Relaxed structures from a DFT study of the gas-phase oxygen transfer Rh(acac) + N2O → RhO(acac) + N2; acac: acetylacetonate

They can include metastable forms and fragments. Learned potentials proposed many of the starting structures.

A free molecule (5 C, 7 H, 3 O and 1 Rh atoms, triplet), relaxed in ωB97X-D3(BJ):
16
pbc="F F F"
Rh -0.135 -1.563 -2.231
C -2.221 1.507 0.005
H -2.337 2.218 -0.828
H -3.177 0.971 0.111
H -2.005 2.057 0.93
C -1.14 0.517 -0.344
O -1.337 -0.148 -1.416
C -0.019 0.378 0.489
H 0.032 1.005 1.378
C 1.046 -0.512 0.263
C 2.195 -0.569 1.238
H 2.275 -1.591 1.638
H 2.075 0.141 2.067
H 3.132 -0.354 0.701
O 1.157 -1.318 -0.719
O 0.46 -2.739 -3.282

A free molecule (5 C, 7 H, 3 O and 1 Rh atoms, singlet), relaxed in ωB97X-D3(BJ):
16
pbc="F F F"
Rh -2.486 0.552 0.972
C 1.484 -0.711 2.007
H 1.188 -1.639 2.518
H 1.651 0.051 2.783
H 2.414 -0.879 1.449
C 0.355 -0.262 1.113
O -0.744 -0.047 1.728
C 0.565 -0.117 -0.267
H 1.559 -0.338 -0.654
C -0.422 0.294 -1.178
C -0.095 0.417 -2.644
H -0.304 1.447 -2.972
H -0.759 -0.249 -3.215
H 0.951 0.167 -2.863
O -1.623 0.583 -0.862
O -3.736 0.732 2.085

The products' complex (5 C, 7 H, 2 N, 3 O and 1 Rh atoms, triplet), relaxed in ωB97X-D3(BJ):
18
pbc="F F F"
Rh 1.038 -0.206 -1.988
C 1.746 -0.863 2.203
H 2.669 -0.267 2.274
H 2.045 -1.919 2.122
H 1.145 -0.719 3.11
C 1.004 -0.467 0.95
O 1.67 -0.619 -0.122
C -0.315 0.021 1.05
H -0.746 0.091 2.048
C -1.113 0.422 -0.029
C -2.512 0.926 0.219
H -2.599 1.949 -0.18
H -3.223 0.297 -0.338
H -2.778 0.925 1.284
O -0.759 0.402 -1.258
N -0.114 0.489 -4.815
N 0.306 0.241 -3.839
O 2.536 -0.704 -2.692

The reactants' complex (5 C, 7 H, 2 N, 3 O and 1 Rh atoms, triplet), relaxed in ωB97X-D3(BJ):
18
pbc="F F F"
Rh -0.336 -0.518 2.129
C -0.678 2 -1.522
H -0.278 2.94 -1.112
H -0.297 1.856 -2.542
H -1.774 2.097 -1.552
C -0.312 0.863 -0.587
O -0.73 0.988 0.598
C 0.447 -0.213 -1.112
H 0.716 -0.141 -2.166
C 0.895 -1.362 -0.439
C 1.698 -2.388 -1.21
H 1.18 -3.358 -1.163
H 1.85 -2.106 -2.261
H 2.677 -2.517 -0.722
O 0.704 -1.664 0.785
N -1.334 0.495 3.593
N -1.91 1.163 4.276
O -2.518 1.864 5.007
